Relaxed structures from a DFT study of these cases:
- an O vacancy with added N near the interface of amorphous HfO2 on amorphous InGa3Zn2O8
- an O vacancy near the interface of amorphous HfO2 on amorphous InGa3Zn2O8

They can include metastable forms and reference structures, such as a clean host or a free molecule. Learned potentials proposed many of the starting structures, and made any amorphous part.

A periodic cell (Ga30Hf40In10NO159Zn20, charge +3), relaxed in r2SCAN:
260
Lattice="11 0 0 0 11 0 0 0 25.96" pbc="T T T"
Ga 0.9 4.787 0.248
O 0.641 1.275 0.4
Ga 1.866 9.293 0.574
O 4.575 5.676 0.699
O 0.678 7.908 0.746
O 4.343 10.96 0.658
O 3.536 8.419 0.899
Zn 4.8 1.86 1.022
O 10.292 5.777 0.962
In 9.734 2.421 1.104
O 7.692 9.924 1.327
Zn 7.292 0.827 1.722
O 1.875 5.475 1.716
O 7.243 5.858 1.677
Zn 7.133 7.944 1.804
In 9.795 9.832 1.851
O 1.04 10.303 1.936
Ga 1.419 1.276 2.137
O 6.247 2.617 2.149
Zn 5.77 4.571 2.1
Ga 4.545 9.762 2.107
O 3.181 2.001 2.191
Ga 0.536 6.756 2.284
O 9.132 7.791 2.314
O 0.617 3.03 2.372
O 9.334 0.853 2.484
Ga 8.932 5.57 2.541
In 3.493 6.769 2.462
O 8.905 3.694 2.578
Zn 2.702 3.82 2.732
O 5.273 8.07 2.856
O 5.79 0.06 3.003
O 1.726 7.856 3.16
O 4.29 4.938 3.388
O 3.364 10.148 3.476
O 10.614 5.78 3.573
Zn 4.063 0.991 3.729
Zn 7.559 2.841 3.655
Ga 1.518 9.661 3.74
Ga 0.227 4.065 3.882
O 10.307 9.671 4.024
O 1.187 0.758 4.052
O 8.171 6.091 4.256
In 10.096 0.824 4.515
In 9.08 7.972 4.486
Ga 6.769 10.679 4.495
O 1.956 4.266 4.584
Ga 5.458 7.924 4.715
O 7.12 8.914 4.705
O 8.026 1.036 4.933
O 3.482 6.945 4.893
O 10.306 2.981 5.047
O 6.62 3.592 5.119
Ga 3.502 5.1 5.179
O 3.705 1.98 5.279
Ga 7.21 5.243 5.524
O 1.623 9.366 5.609
O 5.889 6.48 5.726
O 5.895 0.287 6.001
In 1.894 1.313 6.006
Ga 2.772 8.082 6.132
Zn 5.066 2.942 6.17
O 4.582 8.757 6.361
O 9.728 7.962 6.468
O 10.825 0.399 6.579
Zn 10.994 9.398 6.666
Ga 7.463 1.194 6.762
Ga 10.474 3.46 6.806
O 4.098 4.577 6.875
Ga 4.728 10.458 7.121
O 1.08 2.722 7.34
O 10.523 5.207 7.321
O 7.906 5.3 7.261
O 3.023 0.105 7.415
Zn 5.67 7.304 7.411
O 6.311 2.393 7.597
O 9.101 2.385 7.557
Ga 9.121 6.679 7.626
O 2.047 7.507 7.729
O 8.314 10.854 7.795
Ga 9.931 0.715 8.244
Zn 0.938 5.971 8.241
O 7.378 7.741 8.294
In 7.712 3.689 8.604
O 0.356 9.92 8.692
O 5.738 10.507 8.656
Ga 4.236 4.754 8.795
O 4.575 6.719 8.915
Ga 7.422 9.547 8.854
Ga 2.169 10.43 8.901
Zn 1.86 2.704 9.007
Zn 5.47 1.616 9.22
O 3.817 2.976 9.227
O 10.187 7.002 9.224
Ga 2.852 7.487 9.455
O 2.391 5.568 9.603
O 3.434 9.27 9.6
O 6.071 4.699 9.724
O 1.909 0.846 10.012
Ga 10.682 8.746 10.004
O 9.948 1.207 10.096
O 7.192 2.145 10.1
O 8.915 9.481 10.11
In 6.361 6.778 10.188
O 8.902 4.318 10.268
O 6.398 8.964 10.532
O 1.323 7.89 10.634
Ga 9.546 5.982 10.697
Ga 4.832 10.018 10.672
O 1.286 3.277 10.787
O 4.822 0.836 10.852
Ga 8.369 1.232 11.138
Zn 0.49 0.355 11.198
In 3.267 2.095 11.278
Zn 7.084 3.72 11.344
O 8.176 7.013 11.264
Ga 1.893 5.012 11.371
Ga 7.948 8.958 11.642
In 10.395 3.158 11.691
O 10.93 5.341 11.728
O 3.511 4.101 11.861
O 5.182 6.686 11.925
O 10.921 9.547 11.877
O 7.784 10.932 12.272
O 4.488 9.521 12.41
O 8.46 2.688 12.476
Ga 1.015 8.039 12.528
Ga 4.811 5.095 12.631
O 10.742 1.195 12.77
O 1.982 6.307 12.844
O 2.563 0.986 12.893
O 6.233 3.992 13.111
Zn 5.591 8.159 13.166
O 7.487 8.571 13.372
Zn 3.253 10.288 13.55
Zn 10.12 10.318 13.492
O 0.505 3.543 13.572
O 10.565 7.464 13.615
O 8.965 5.356 13.736
Hf 0.048 5.481 13.956
O 2.051 8.653 14.022
Hf 7.236 0.463 14.199
Hf 1.231 1.733 14.179
Zn 8.668 7.33 14.222
O 4.096 5.248 14.337
Hf 7.898 3.883 14.447
Hf 3.053 6.949 14.679
O 5.517 1.707 14.867
O 4.878 7.816 14.945
O 8.782 10.523 14.954
O 0.336 10.8 14.977
O 8.327 1.999 15.133
O 2.785 2.76 15.19
Hf 4.7 3.545 15.222
O 6.035 10.281 15.259
O 1.517 5.754 15.363
O 2.987 10.691 15.451
O 6.473 4.532 15.72
O 0.544 1.935 16.093
N 10.177 5.065 16.083
O 7.924 7.524 16.118
Hf 9.806 0.935 16.182
Hf 1.396 9.497 16.174
Hf 4.644 0.378 16.347
O 8.84 4.7 16.317
Hf 6.167 8.571 16.392
O 2.613 7.667 16.616
O 10.896 8.025 16.657
O 0.025 4.227 16.926
O 4.293 3.55 17.12
Hf 2.11 2.905 17.169
Hf 0.814 6.256 17.2
Hf 7.069 5.664 17.422
O 4.734 9.615 17.528
O 10.074 10.399 17.505
O 5.498 7.04 17.579
O 6.044 1.082 17.667
Hf 9.134 8.439 17.723
O 3.376 1.379 17.776
O 7.396 9.522 17.903
O 1.962 10.021 17.949
O 9.469 1.889 17.955
O 2.113 4.714 18.145
Hf 3.659 7.973 18.444
O 8.369 6.705 18.581
O 1.008 1.945 18.721
O 6.432 4.359 18.657
Hf 5.328 2.718 18.762
Hf 10.431 3.549 18.929
O 10.836 5.672 18.941
O 1.681 7.437 19.004
Hf 10.15 0.437 19.273
Hf 2.705 0.354 19.41
Hf 6.575 10.95 19.351
O 10.141 8.352 19.492
O 3.858 6.338 19.726
O 7.018 1.949 19.879
O 8.872 4.34 19.889
O 4.694 0.867 19.978
Hf 1.802 5.58 20.018
O 3.429 9.363 20.009
O 8.493 10.702 20.126
O 0.808 10.758 20.259
O 4.417 3.45 20.418
Hf 9.463 6.311 20.379
O 0.743 3.896 20.497
O 9.909 2.035 20.56
Hf 0.869 8.702 20.567
O 6.238 9.703 20.977
O 2.465 1.611 21.116
Hf 7.792 3.181 21.272
O 0.389 6.735 21.299
O 8.151 7.571 21.291
Hf 4.66 5.29 21.361
Hf 0.632 2.18 21.613
O 6.653 4.855 21.709
O 2.634 5.502 21.848
Hf 8.197 9.511 21.846
Hf 4.422 9 21.883
Hf 4.307 1.968 22.026
O 5.343 7.138 22.038
O 10.345 9.378 21.952
O 2.329 8.374 22.081
O 9.095 5.37 22.263
O 6.302 2.124 22.495
O 4.261 10.917 22.506
O 4.276 3.921 22.942
Hf 7.292 6.548 22.877
O 8.743 2.719 23.005
O 0.526 3.383 23.184
Hf 1.663 6.734 23.151
O 0.515 0.844 23.256
O 7.335 8.565 23.494
O 8.747 10.665 23.499
Hf 10.727 10.087 23.797
Hf 9.681 4.325 23.92
O 3.223 1.664 24.025
O 0.358 8.146 23.985
O 4.335 8.872 24.007
Hf 7.15 2.124 24.416
O 5.878 5.878 24.415
O 3.171 6.319 24.406
O 0.361 5.727 24.527
O 6.116 0.22 24.641
O 8.636 6.334 24.565
Hf 3.966 10.815 24.57
Hf 1.321 2.13 24.71
Hf 4.184 4.413 24.867
O 1.964 10.232 24.967
O 8.079 3.825 25.131
Hf 7.546 9.898 25.163
Hf 4.718 7.4 25.349
O 5.458 2.925 25.403
Hf 10.224 7.291 25.429
O 2.375 3.764 25.529
O 9.653 9.338 25.549
O 10.717 3.444 25.552
Zn 7.269 5.432 25.789
O 8.239 1.174 25.883
O 6.402 8.281 25.929

A periodic cell (Ga30Hf40In10NO159Zn20, charge +3), relaxed in r2SCAN:
260
Lattice="11 0 0 0 11 0 0 0 25.96" pbc="T T T"
Ga 0.893 4.776 0.247
O 0.644 1.276 0.391
Ga 1.856 9.286 0.577
O 4.565 5.667 0.696
O 0.672 7.897 0.737
O 4.338 10.959 0.659
O 10.282 5.768 0.95
O 3.527 8.42 0.906
Zn 4.792 1.865 1.012
In 9.725 2.421 1.101
O 7.685 9.922 1.32
Zn 7.285 0.828 1.719
O 1.87 5.475 1.711
O 7.24 5.862 1.663
Zn 7.129 7.947 1.81
In 9.788 9.832 1.85
O 1.03 10.303 1.929
Ga 1.416 1.283 2.13
O 6.233 2.622 2.145
Zn 5.762 4.578 2.092
Ga 4.542 9.768 2.115
O 3.177 2.011 2.186
Ga 0.528 6.755 2.278
O 9.131 7.793 2.311
O 0.606 3.036 2.364
O 9.326 0.853 2.478
Ga 8.922 5.566 2.541
In 3.482 6.776 2.479
O 8.885 3.691 2.569
Zn 2.71 3.829 2.734
O 5.268 8.077 2.862
O 5.789 0.066 3.009
O 1.713 7.859 3.16
O 4.292 4.954 3.393
O 3.353 10.162 3.472
O 10.605 5.778 3.564
Zn 4.066 1.005 3.727
Zn 7.538 2.85 3.658
Ga 1.508 9.666 3.738
Ga 0.233 4.07 3.883
O 1.18 0.767 4.037
O 10.308 9.678 4.02
O 8.157 6.099 4.247
In 10.091 0.839 4.509
In 9.076 7.977 4.481
Ga 6.769 10.696 4.506
O 1.961 4.284 4.577
Ga 5.459 7.937 4.724
O 7.121 8.928 4.704
O 8.026 1.055 4.934
O 3.483 6.96 4.901
O 10.303 2.999 5.05
O 6.608 3.605 5.126
Ga 3.506 5.113 5.192
O 3.705 1.993 5.279
Ga 7.208 5.253 5.53
O 1.63 9.384 5.609
O 5.894 6.498 5.742
O 5.904 0.31 6.013
In 1.894 1.301 5.991
Ga 2.779 8.101 6.144
Zn 5.061 2.948 6.196
O 4.589 8.779 6.366
O 9.737 7.97 6.456
O 10.822 0.408 6.562
Zn 10.991 9.412 6.658
Ga 7.48 1.222 6.771
Ga 10.478 3.478 6.812
O 4.096 4.592 6.89
Ga 4.74 10.479 7.134
O 1.081 2.71 7.321
O 10.549 5.221 7.34
O 7.926 5.313 7.255
O 3.031 0.123 7.416
Zn 5.693 7.333 7.425
O 6.325 2.411 7.614
O 9.106 2.406 7.57
Ga 9.138 6.692 7.624
O 2.052 7.528 7.739
O 8.329 10.879 7.804
Ga 9.953 0.735 8.244
Zn 0.956 5.982 8.28
O 7.399 7.766 8.305
In 7.702 3.722 8.632
O 0.356 9.966 8.69
O 5.754 10.531 8.665
Ga 4.269 4.788 8.822
Zn 1.942 2.72 8.944
O 4.597 6.76 8.929
Ga 7.436 9.572 8.863
Ga 2.176 10.451 8.903
O 3.868 2.992 9.225
O 10.201 7.05 9.214
Zn 5.513 1.632 9.255
Ga 2.864 7.513 9.463
O 2.427 5.607 9.634
O 3.445 9.294 9.593
O 6.081 4.736 9.744
O 1.941 0.868 10.019
Ga 10.688 8.791 10.006
O 9.982 1.25 10.098
O 8.926 9.528 10.124
O 7.201 2.21 10.153
O 8.909 4.386 10.247
In 6.374 6.802 10.217
O 6.401 8.988 10.546
O 1.323 7.941 10.633
O 1.343 3.328 10.69
Ga 9.547 6.045 10.685
Ga 4.831 10.031 10.683
O 4.844 0.843 10.879
Zn 0.527 0.391 11.211
Ga 8.406 1.293 11.16
In 3.293 2.118 11.274
O 8.193 7.079 11.278
Ga 1.95 5.002 11.411
Zn 7.177 3.763 11.468
In 10.466 3.18 11.575
O 10.93 5.382 11.697
Ga 7.948 9.014 11.656
O 3.589 4.111 11.858
O 10.946 9.601 11.894
O 5.242 6.657 11.982
O 7.794 10.987 12.269
O 4.445 9.494 12.405
O 8.601 2.744 12.454
Ga 1.02 8.067 12.526
Ga 4.895 5.059 12.692
O 10.801 1.251 12.793
O 2.012 6.343 12.825
O 2.589 1.024 12.915
Zn 5.583 8.167 13.181
O 0.816 3.635 13.323
O 6.308 3.979 13.264
O 7.463 8.659 13.39
Zn 10.176 10.406 13.495
O 10.582 7.475 13.593
Zn 3.249 10.312 13.551
O 8.883 5.517 13.778
Hf 10.986 5.454 13.863
O 2.038 8.666 14.053
Hf 7.243 0.457 14.206
Hf 1.284 1.868 14.159
Zn 8.681 7.447 14.243
O 4.069 5.207 14.371
Hf 8.059 4 14.742
Hf 3.007 6.905 14.662
O 5.518 1.675 14.895
O 4.832 7.793 14.948
O 8.835 10.552 14.931
O 0.377 10.899 15.026
O 8.275 1.983 15.159
O 2.881 2.716 15.228
Hf 4.782 3.542 15.257
O 10.239 4.057 15.342
O 1.369 5.786 15.346
O 6.065 10.261 15.285
O 3.018 10.672 15.468
O 6.472 4.573 15.869
Hf 9.832 0.991 16.148
O 0.589 2.067 16.126
Hf 1.419 9.528 16.132
O 7.915 7.575 16.157
Hf 4.68 0.366 16.356
Hf 6.124 8.539 16.385
N 10.126 4.696 16.62
O 2.564 7.628 16.608
O 10.824 8.048 16.623
O 8.691 4.735 16.71
Hf 2.196 2.775 17.192
O 4.301 3.529 17.177
Hf 0.768 6.375 17.178
O 4.7 9.588 17.508
O 10.01 10.443 17.491
Hf 6.968 5.669 17.625
O 5.427 7.054 17.624
O 6.053 1.07 17.698
Hf 9.066 8.492 17.747
O 3.431 1.303 17.841
O 9.486 1.94 17.915
O 7.334 9.531 17.934
O 1.968 9.971 17.946
O 1.752 4.565 18.003
Hf 3.619 7.983 18.426
O 1.001 1.849 18.735
O 8.262 6.795 18.675
Hf 5.313 2.68 18.825
Hf 10.45 3.582 18.808
O 6.267 4.441 18.907
O 10.78 5.711 18.875
O 1.642 7.424 18.98
Hf 10.17 0.475 19.252
Hf 6.594 10.947 19.384
Hf 2.706 0.296 19.455
O 10.125 8.348 19.486
O 3.765 6.233 19.628
O 8.88 4.334 19.811
O 7.029 1.968 19.88
O 4.71 0.849 20.025
Hf 1.751 5.57 20.002
O 3.448 9.335 20.015
O 8.514 10.701 20.135
O 0.788 10.718 20.254
O 4.29 3.386 20.421
O 0.73 3.885 20.441
Hf 9.435 6.292 20.362
O 9.89 2.056 20.538
Hf 0.816 8.687 20.584
O 6.246 9.69 20.996
O 2.44 1.553 21.138
Hf 7.827 3.203 21.265
Hf 4.644 5.242 21.282
O 0.371 6.692 21.277
O 8.175 7.557 21.333
Hf 0.613 2.188 21.591
O 6.626 4.835 21.717
O 2.621 5.499 21.81
Hf 4.422 8.979 21.896
Hf 8.194 9.503 21.859
Hf 4.294 1.947 22.044
O 5.312 7.105 21.976
O 10.345 9.351 21.97
O 2.318 8.351 22.067
O 9.056 5.288 22.214
O 6.295 2.124 22.482
O 4.25 10.896 22.517
O 4.264 3.925 22.921
Hf 7.256 6.527 22.864
O 8.745 2.692 23.006
Hf 1.666 6.713 23.146
O 0.493 0.846 23.247
O 0.524 3.389 23.16
O 7.289 8.559 23.489
O 8.747 10.646 23.506
Hf 10.736 10.079 23.809
Hf 9.67 4.316 23.91
O 3.218 1.653 24.028
O 0.368 8.133 23.985
O 4.322 8.851 24.011
Hf 7.142 2.116 24.403
O 5.866 5.882 24.412
O 3.166 6.311 24.399
O 0.352 5.714 24.514
O 8.639 6.323 24.521
O 6.107 0.211 24.636
Hf 3.956 10.799 24.576
Hf 1.31 2.127 24.694
Hf 4.178 4.408 24.847
O 1.948 10.22 24.962
O 8.062 3.828 25.11
Hf 7.534 9.887 25.159
O 5.448 2.921 25.388
Hf 10.221 7.278 25.418
Hf 4.707 7.389 25.369
O 10.706 3.434 25.537
O 2.365 3.764 25.511
O 9.648 9.323 25.545
Zn 7.27 5.438 25.777
O 8.229 1.178 25.881
O 6.393 8.272 25.933

A periodic cell (Ga30Hf40In10NO159Zn20, charge +2, net moment 1 μB), relaxed in r2SCAN:
260
Lattice="11 0 0 0 11 0 0 0 25.96" pbc="T T T"
O 6.304 8.381 0.013
Ga 0.883 4.819 0.211
O 0.616 1.295 0.37
Ga 1.831 9.324 0.566
O 4.536 5.713 0.727
O 4.31 10.962 0.654
O 0.576 8.003 0.814
O 10.293 5.804 0.95
O 3.473 8.436 0.913
Zn 4.784 1.864 0.99
In 9.732 2.419 1.091
O 7.71 9.939 1.34
Zn 7.292 0.832 1.742
O 1.854 5.492 1.688
O 7.2 5.853 1.709
Zn 7.104 7.952 1.792
In 9.799 9.805 1.842
O 1.039 10.343 1.933
Ga 1.406 1.282 2.115
O 6.233 2.6 2.145
Zn 5.739 4.554 2.087
Ga 4.527 9.757 2.093
O 3.163 2.007 2.157
Ga 0.53 6.76 2.283
O 9.067 7.765 2.332
O 0.598 3.025 2.363
O 9.336 0.852 2.477
O 8.903 3.711 2.543
Ga 8.912 5.595 2.538
In 3.484 6.754 2.462
Zn 2.653 3.82 2.689
O 5.256 8.065 2.845
O 5.788 0.043 3.001
O 1.722 7.849 3.174
O 4.262 4.882 3.363
O 3.356 10.156 3.463
Zn 7.574 2.858 3.627
O 10.605 5.781 3.563
Zn 4.069 1 3.682
Ga 1.516 9.665 3.722
Ga 0.183 4.053 3.875
O 1.182 0.764 4.044
O 10.319 9.641 3.999
O 8.191 6.043 4.294
In 10.099 0.796 4.506
In 9.074 7.944 4.488
Ga 6.757 10.651 4.498
O 1.917 4.248 4.556
Ga 5.474 7.876 4.692
O 7.119 8.884 4.697
O 3.505 6.891 4.846
O 8.043 0.966 4.958
O 10.23 2.969 5.019
O 6.639 3.548 5.107
Ga 3.489 5.036 5.135
O 3.719 1.974 5.238
Ga 7.228 5.186 5.558
O 1.647 9.367 5.587
O 5.916 6.442 5.715
O 5.905 0.247 6.019
In 1.924 1.282 5.978
Zn 5.105 2.874 6.149
Ga 2.773 8.041 6.057
O 4.578 8.716 6.311
O 9.757 7.91 6.452
O 10.839 0.356 6.561
Zn 0.021 9.346 6.647
Ga 7.512 1.111 6.788
Ga 10.432 3.399 6.787
O 4.115 4.518 6.798
Ga 4.726 10.393 7.112
O 1.077 2.707 7.258
O 10.509 5.147 7.299
O 7.93 5.195 7.294
O 3.043 0.103 7.402
Zn 5.697 7.299 7.379
O 6.353 2.33 7.586
O 9.121 2.309 7.612
Ga 9.125 6.623 7.603
O 2.029 7.446 7.629
O 8.353 10.775 7.846
Zn 0.944 5.912 8.17
O 7.435 7.653 8.238
Ga 9.995 0.613 8.26
O 5.793 10.355 8.615
In 7.713 3.608 8.703
Ga 4.242 4.713 8.69
O 0.347 9.883 8.665
O 4.567 6.691 8.823
Ga 7.487 9.418 8.87
Ga 2.159 10.432 8.882
Zn 1.747 2.702 8.967
Zn 5.534 1.546 9.148
O 3.752 2.944 9.105
O 10.194 6.94 9.208
Ga 2.87 7.448 9.338
O 3.445 9.235 9.442
O 2.384 5.53 9.513
O 6.002 4.624 9.574
O 1.884 0.838 10
Ga 10.714 8.722 10.027
O 9.976 1.052 10.121
O 7.207 2.048 10.146
In 6.334 6.641 10.14
O 8.927 9.364 10.195
O 8.87 4.158 10.475
O 1.393 7.864 10.526
O 6.426 8.811 10.485
Ga 4.888 9.923 10.498
Ga 9.524 5.885 10.622
O 4.814 0.738 10.68
O 1.125 3.311 10.675
Ga 8.35 0.901 11.026
In 3.353 2.12 11.06
O 8.132 6.846 11.22
Zn 0.534 0.36 11.309
Ga 1.825 4.992 11.266
Zn 7.24 3.443 11.632
O 10.922 5.406 11.697
Ga 7.902 8.77 11.725
O 3.378 4.083 11.806
O 5.06 6.656 11.798
O 0.072 9.567 11.836
In 10.409 3.011 11.859
O 4.425 9.417 12.207
O 7.615 10.697 12.222
Ga 1.281 8.141 12.397
O 8.508 2.131 12.514
Ga 4.726 5.052 12.493
O 2.084 6.371 12.756
O 2.997 1.245 12.85
O 0.216 1.32 12.924
O 6.105 3.982 13.025
Zn 5.524 8.115 13.054
O 7.443 8.154 13.408
Zn 3.45 10.452 13.354
O 0.788 3.779 13.508
O 10.722 7.644 13.474
Hf 0.133 5.702 13.768
Zn 10.252 9.49 13.801
O 2.292 8.738 13.923
Hf 7.472 0.775 14.044
Hf 1.733 2.106 14.099
O 4.208 5.323 14.306
O 9.307 5.211 14.386
Zn 7.92 6.661 14.548
Hf 3.065 6.935 14.625
O 8.896 10.59 14.672
O 5.825 1.952 14.846
O 4.813 7.925 14.865
Hf 5.347 3.883 15.133
O 3.05 0.176 15.175
O 6.141 10.538 15.197
O 8.653 2.069 15.253
O 1.424 5.852 15.302
O 0.352 10.248 15.262
O 3.189 2.955 15.455
O 7.046 4.992 15.628
O 0.739 1.802 15.84
Hf 9 3.92 15.937
Hf 10.036 0.64 16.039
Hf 2.049 9.686 16.071
Hf 4.759 0.779 16.195
O 7.616 7.695 16.208
Hf 5.95 8.798 16.321
O 2.582 7.672 16.587
N 9.97 6.861 16.677
O 10.903 4.114 16.85
O 10.742 8.003 16.758
O 5.312 3.902 17.139
O 4.296 9.787 17.112
Hf 1.897 2.944 17.155
Hf 0.877 6.222 17.231
O 9.648 10.327 17.533
O 5.293 7.18 17.599
O 5.993 1.103 17.716
O 8.363 4.269 17.731
O 3.486 1.763 17.834
O 9.64 1.855 17.757
Hf 6.696 5.601 17.805
Hf 8.811 8.372 17.805
O 1.799 10.277 17.883
O 2.158 4.756 18.063
O 7.029 9.505 18.052
Hf 3.594 7.972 18.471
O 1.039 1.869 18.675
O 8.024 6.758 18.831
Hf 5.251 2.794 18.879
Hf 10.137 3.608 18.894
O 10.776 5.652 18.951
O 1.605 7.453 18.977
Hf 10.12 0.429 19.168
Hf 2.654 0.487 19.345
Hf 6.527 0.01 19.413
O 6.007 4.727 19.461
O 10.036 8.306 19.515
O 3.759 6.386 19.722
O 6.957 2.094 19.829
O 3.499 9.437 19.909
O 4.652 0.932 20.007
Hf 1.742 5.553 20.05
O 8.45 10.767 20.139
O 8.861 4.428 20.213
O 0.742 10.739 20.213
O 9.845 2.038 20.421
O 0.719 3.852 20.407
O 4.118 3.407 20.457
Hf 9.4 6.393 20.453
Hf 0.756 8.717 20.554
O 6.202 9.784 21.045
O 2.355 1.539 21.146
Hf 4.738 5.278 21.224
Hf 7.647 3.24 21.337
O 0.371 6.726 21.306
O 8.094 7.653 21.377
Hf 0.529 2.19 21.549
O 2.647 5.542 21.83
Hf 4.378 9.016 21.85
Hf 8.143 9.587 21.878
Hf 4.194 1.986 22.048
O 6.639 4.869 21.993
O 5.304 7.159 22
O 2.293 8.409 22
O 10.3 9.39 21.972
O 9.102 5.6 22.438
O 6.221 2.106 22.5
O 4.196 10.925 22.511
O 4.265 3.952 22.927
O 8.714 2.75 22.969
Hf 7.251 6.637 22.972
O 0.459 3.402 23.134
Hf 1.666 6.769 23.118
O 0.459 0.877 23.242
O 7.244 8.668 23.535
O 8.725 10.725 23.52
Hf 10.709 10.115 23.805
Hf 9.668 4.343 23.897
O 3.181 1.683 24.024
O 0.38 8.183 23.994
O 4.268 8.878 23.992
Hf 7.101 2.158 24.417
O 3.119 6.346 24.43
O 0.332 5.755 24.498
O 5.817 5.943 24.472
Hf 3.932 10.82 24.557
O 6.075 0.266 24.659
Hf 1.277 2.16 24.674
O 8.524 6.499 24.714
Hf 4.156 4.462 24.823
O 1.923 10.258 24.958
O 8.042 3.878 25.082
Hf 7.52 9.949 25.183
O 5.429 2.969 25.405
Hf 10.216 7.314 25.414
Hf 4.662 7.439 25.372
O 10.691 3.473 25.539
O 2.342 3.795 25.484
O 9.633 9.373 25.536
Zn 7.228 5.444 25.819
O 8.199 1.222 25.886
